Relaxed structures: GeGa4Se7

One point defect at a time was put into GeGa4Se7: Ga vacancy (site 1 of 4); Ge vacancy; Se vacancy (site 6 of 7). The perfect cell has 48 atoms. Its lattice was held, and the atoms relaxed.

GeGa4Se7 (Pc), relaxed in r2SCAN:
{"group": "Pc", "cell": {"a": 7.568, "b": 6.779, "c": 13.12, "beta": 107.29}, "sites": [["Ga", "2a", 0.2542, 0.4238, 0.5065], ["Ga", "2a", 0.3774, 0.2462, 0.2439], ["Ga", "2a", 0.5125, 0.08, 0.0037], ["Ga", "2a", 0.9999, 0.073, 0.9996], ["Ge", "2a", 0.8698, 0.3121, 0.2181], ["Se", "2a", 0.097, 0.0456, 0.1937], ["Se", "2a", 0.2161, 0.2476, 0.925], ["Se", "2a", 0.3589, 0.4196, 0.694], ["Se", "2a", 0.4907, 0.261, 0.4407], ["Se", "2a", 0.6147, 0.0487, 0.1978], ["Se", "2a", 0.7309, 0.2708, 0.9511], ["Se", "2a", 0.9591, 0.2617, 0.4296]]}

GeGa4Se7 (Pc), relaxed in PBEsol:
{"group": "Pc", "cell": {"a": 7.496, "b": 6.69, "c": 13.023, "beta": 107.66}, "sites": [["Ga", "2a", 0.0008, 0.0645, 0.9998], ["Ga", "2a", 0.2519, 0.4237, 0.5065], ["Ga", "2a", 0.3789, 0.2475, 0.2448], ["Ga", "2a", 0.5093, 0.0741, 0.0053], ["Ge", "2a", 0.8627, 0.3175, 0.2041], ["Se", "2a", 0.0976, 0.0421, 0.1958], ["Se", "2a", 0.2127, 0.2448, 0.922], ["Se", "2a", 0.3654, 0.4129, 0.6962], ["Se", "2a", 0.4976, 0.2689, 0.4427], ["Se", "2a", 0.618, 0.044, 0.2009], ["Se", "2a", 0.734, 0.2782, 0.9606], ["Se", "2a", 0.9523, 0.2683, 0.4252]]}

A neutral Ga vacancy (site 1 of 4) in GeGa4Se7 (Pc), 48-atom cell, spin-polarized, relaxed in r2SCAN:
47
Lattice="-7.5678 6.7787 0.0306 -7.5678 -6.7787 0.0306 3.7193 0 12.5124" pbc="T T T"
Ga -9.583 -2.933 0.049
Ga -9.541 3.891 0.047
Ga -7.68 0.498 0.058
Ga -3.905 0.662 0.093
Se -11.648 -1.757 0.754
Se -4.029 -1.736 0.765
Se -5.882 1.858 0.762
Se -7.616 -1.771 0.924
Se -9.749 1.606 0.901
Se -1.958 1.671 0.965
Se -7.635 4.935 1.075
Ga -11.434 -1.656 3.219
Ga -3.914 -1.675 3.213
Ge -7.685 -2.085 3.537
Ge -7.705 4.582 3.542
Se -4.141 -3.938 3.83
Se -9.509 -0.288 3.823
Se -5.832 -0.276 3.815
Se -13.427 -0.39 3.902
Se -1.931 -0.394 3.869
Se -3.74 2.865 3.866
Ga -3.848 -3.917 6.166
Ga -9.466 -0.503 6.239
Ga -5.765 -0.522 6.234
Ga -3.732 2.906 6.217
Ga -1.906 -0.53 6.309
Ga -5.773 6.216 6.315
Se -7.621 -1.831 6.877
Se -9.349 1.815 6.93
Se -5.769 1.805 7.036
Se -0.06 -1.794 7.055
Se -5.73 -5.074 7.239
Se -3.849 -1.701 7.223
Se -1.809 1.759 7.157
Se -3.786 5.135 7.269
Ga -5.606 1.727 9.493
Ge -9.335 2.225 9.525
Ga -5.614 -5.068 9.745
Ge -1.92 2.113 9.788
Se -7.597 0.353 9.86
Se -3.738 0.312 10.134
Se -5.792 -2.791 10.201
Se -0.059 0.363 10.166
Se -5.669 3.971 10.2
Se -11.011 0.505 10.456
Ga -7.874 0.484 12.264
Se -2.524 -5.282 12.416

A neutral Ga vacancy (site 1 of 4) in GeGa4Se7 (Pc), 48-atom cell, spin-polarized, relaxed in PBEsol (doubtful):
47
Lattice="-7.4959 6.6898 0.0571 -7.4959 -6.6898 0.0571 3.6396 0 12.3822" pbc="T T T"
Ga -9.506 -2.903 0.094
Ga -7.606 0.445 0.074
Ga -3.832 0.569 0.104
Ga -9.406 3.86 0.076
Se -5.791 1.904 0.602
Se -11.623 -1.768 0.776
Se -4.049 -1.786 0.761
Se -7.534 -1.791 0.988
Se -9.631 1.584 0.964
Se -1.903 1.602 1.026
Se -7.623 5.077 1.08
Ga -3.904 -1.656 3.205
Ga -11.338 -1.642 3.228
Ge -7.668 4.485 3.529
Ge -7.626 -2.089 3.676
Se -4.24 -3.916 3.794
Se -1.933 -0.361 3.844
Se -9.43 -0.246 3.788
Se -5.813 -0.227 3.752
Se -3.578 2.784 3.815
Se -13.33 -0.395 3.918
Ga -3.831 -3.875 6.117
Ga -9.41 -0.467 6.201
Ga -5.71 -0.485 6.166
Ga -3.654 2.847 6.184
Ga -1.901 -0.5 6.285
Ga -5.737 6.114 6.295
Se -7.558 -1.859 6.747
Se -9.224 1.839 6.871
Se -0.084 -1.833 7.003
Se -5.762 1.83 6.952
Se -5.741 -4.988 7.177
Se -3.841 -1.676 7.207
Se -1.77 1.748 7.189
Se -3.748 5.069 7.264
Ga -5.576 1.69 9.403
Ge -9.251 2.249 9.497
Ga -5.606 -5.012 9.661
Se -7.575 0.315 9.757
Ge -1.93 2.088 9.925
Se -3.731 0.247 10.028
Se -5.912 -2.738 10.111
Se -0.084 0.283 10.055
Se -5.682 3.94 10.088
Se -10.941 0.505 10.383
Se -2.515 -5.079 12.246
Ga -7.831 0.48 12.17

A neutral Ge vacancy in GeGa4Se7 (Pc), 48-atom cell, spin-polarized, relaxed in r2SCAN:
47
Lattice="-7.5678 6.7787 0.0306 -7.5678 -6.7787 0.0306 3.7193 0 12.5124" pbc="T T T"
Ga -7.518 -6.266 0.046
Se -5.637 1.809 0.618
Se -5.678 -4.927 0.664
Se -3.94 -1.778 0.817
Se -11.488 -1.748 0.77
Se -7.518 -1.704 0.809
Se -9.423 1.7 0.93
Se -7.512 5.018 0.931
Se -1.874 1.686 0.955
Ga -11.394 -1.667 3.237
Ga -3.857 -1.668 3.27
Ge -7.673 -2.051 3.43
Ge -7.693 4.655 3.577
Se -13.389 -0.366 3.842
Se -5.819 -0.295 3.806
Se -3.732 2.844 3.848
Se -3.962 -3.939 3.863
Se -9.493 -0.264 3.851
Se -1.926 -0.307 3.883
Ga -3.9 -3.925 6.208
Ga -5.845 -0.556 6.237
Ga -3.803 2.838 6.201
Ga -5.816 6.201 6.24
Ga -9.519 -0.506 6.282
Ga -1.969 -0.484 6.318
Se -7.693 -1.85 6.923
Se -0.119 -1.861 6.868
Se -5.927 1.798 6.96
Se -5.93 -5.062 7.057
Se -3.908 -1.699 7.223
Se -9.509 1.766 7.174
Se -3.868 5.082 7.2
Se -2.083 1.665 7.442
Ga -5.817 1.759 9.426
Ga -5.746 -5.225 9.521
Ge -9.599 2.149 9.808
Se -3.912 0.418 9.977
Se -5.88 -2.94 10.099
Se 0.055 0.018 10.113
Se -7.735 0.404 10.068
Se -5.766 4.071 10.139
Se -11.306 0.305 10.157
Ga -5.731 -2.876 12.445
Ga -3.782 0.583 12.377
Ga -0.076 0.514 12.467
Ga -7.672 0.576 12.51
Ga -5.754 3.956 12.524

A neutral Ge vacancy in GeGa4Se7 (Pc), 48-atom cell, spin-polarized, relaxed in PBEsol (doubtful):
47
Lattice="-7.4959 6.6898 0.0571 -7.4959 -6.6898 0.0571 3.6396 0 12.3822" pbc="T T T"
Se -5.606 -4.811 0.505
Se -3.932 -1.738 0.723
Se -11.442 -1.808 0.791
Se -5.618 1.772 0.811
Se -7.402 -1.72 0.965
Se -9.334 1.649 0.967
Se -1.836 1.682 0.977
Se -7.437 4.915 0.971
Ga -3.86 -1.632 3.168
Ga -11.304 -1.668 3.255
Ge -7.656 -2.02 3.62
Se -3.991 -3.915 3.742
Se -5.801 -0.243 3.746
Ge -7.678 4.566 3.721
Se -13.293 -0.361 3.833
Se -1.941 -0.26 3.824
Se -9.449 -0.196 3.826
Se -3.548 2.764 3.855
Ga -3.859 -3.902 6.095
Ga -5.795 -0.542 6.158
Ga -3.793 2.782 6.211
Ga -5.773 6.161 6.216
Ga -9.486 -0.449 6.258
Ga -1.993 -0.431 6.263
Se -7.663 -1.909 6.725
Se -0.152 -1.886 6.698
Se -5.941 1.761 6.937
Se -5.944 -4.912 6.973
Se -3.898 -1.701 7.162
Se -9.419 1.778 7.177
Se -3.864 5.029 7.216
Se -2.134 1.616 7.529
Ga -5.678 -5.006 9.435
Ga -5.729 1.6 9.4
Se -3.865 0.128 9.915
Se -5.642 -2.665 10.02
Se -11.228 0.334 10.044
Se -7.711 0.272 9.965
Se -0.043 0.333 9.955
Ge -9.45 2.163 9.994
Se -5.931 3.891 9.98
Ga -3.776 0.517 12.313
Ga -0.126 0.585 12.307
Ga -5.737 3.888 12.338
Ga -3.833 -6.237 12.414
Ga -5.677 -2.788 12.392
Ga -7.61 0.493 12.385

A neutral Se vacancy (site 6 of 7) in GeGa4Se7 (Pc), 48-atom cell, relaxed in r2SCAN:
47
Lattice="-7.5678 6.7787 0.0306 -7.5678 -6.7787 0.0306 3.7193 0 12.5124" pbc="T T T"
Ga -7.082 -6.273 0.05
Ga -7.636 0.506 0.076
Se -5.705 1.84 0.612
Se -11.512 -1.814 0.797
Se -3.934 -1.76 0.764
Se -7.504 -1.776 0.927
Se -9.698 1.638 0.932
Se -1.676 1.644 0.915
Se -7.5 4.978 0.934
Ga -11.421 -1.712 3.245
Ga -3.871 -1.661 3.226
Ge -7.671 4.633 3.523
Ge -7.66 -2.122 3.56
Se -4.06 -3.933 3.804
Se -13.394 -0.366 3.845
Se -9.497 -0.334 3.85
Se -5.835 -0.309 3.821
Se -1.924 -0.341 3.851
Se -3.875 2.811 3.868
Ga -3.904 -3.902 6.149
Ga -3.817 2.854 6.221
Ga -9.506 -0.532 6.271
Ga -5.804 -0.53 6.255
Ga -1.931 -0.497 6.288
Ga -5.805 6.229 6.26
Se -7.653 -1.824 6.939
Se -0.086 -1.825 6.93
Se -9.452 1.796 7.013
Se -5.877 -5.024 7.071
Se -5.868 1.77 7.072
Se -3.867 -1.695 7.208
Se -1.898 1.755 7.194
Se -3.854 5.101 7.221
Ga -5.741 -5.086 9.55
Ga -5.756 1.681 9.548
Ge -9.566 2.204 9.548
Ge -2.015 2.094 9.902
Se -5.884 -2.82 10.148
Se -0.12 0.326 10.099
Se -11.301 0.409 10.137
Se -7.806 0.422 10.075
Se -3.847 0.29 10.158
Se -5.677 3.951 10.151
Ga -5.715 -2.889 12.495
Ga -8.178 0.54 12.535
Ga -0.039 0.561 12.526
Ga -5.749 3.886 12.5

A neutral Se vacancy (site 6 of 7) in GeGa4Se7 (Pc), 48-atom cell, relaxed in PBEsol:
47
Lattice="-7.4959 6.6898 0.0571 -7.4959 -6.6898 0.0571 3.6396 0 12.3822" pbc="T T T"
Ga -7.008 -6.223 0.07
Ga -7.578 0.468 0.114
Se -5.64 1.869 0.561
Se -3.945 -1.773 0.747
Se -11.438 -1.837 0.799
Se -1.637 1.606 0.934
Se -7.394 -1.78 0.995
Se -9.623 1.603 0.987
Se -7.396 4.875 0.995
Ga -11.329 -1.693 3.239
Ga -3.849 -1.633 3.199
Ge -7.582 -2.127 3.687
Ge -7.606 4.561 3.652
Se -4.085 -3.906 3.767
Se -13.281 -0.316 3.826
Se -9.41 -0.308 3.82
Se -5.802 -0.263 3.776
Se -1.913 -0.293 3.791
Se -3.905 2.735 3.82
Ga -3.894 -3.841 6.112
Ga -9.44 -0.509 6.237
Ga -5.745 -0.495 6.204
Ga -1.933 -0.445 6.227
Ga -3.792 2.81 6.177
Ga -5.744 6.174 6.205
Se -7.582 -1.875 6.793
Se -7.591 4.825 6.802
Se -5.896 -4.918 7.013
Se -9.349 1.809 6.994
Se -5.879 1.788 7.016
Se -3.835 -1.653 7.201
Se -1.875 1.767 7.183
Se -3.828 5.043 7.214
Ga -5.731 -5.015 9.483
Ga -5.742 1.656 9.484
Ge -9.51 2.181 9.528
Se -5.894 -2.74 10.047
Se -0.178 0.297 9.976
Se -7.777 0.363 9.975
Ge -2.035 2.11 9.971
Se -3.835 0.263 10.066
Se -11.232 0.361 10.051
Se -5.682 3.938 10.052
Ga -5.683 -2.839 12.397
Ga -8.149 0.524 12.435
Ga -0.055 0.533 12.398
Ga -5.728 3.846 12.409
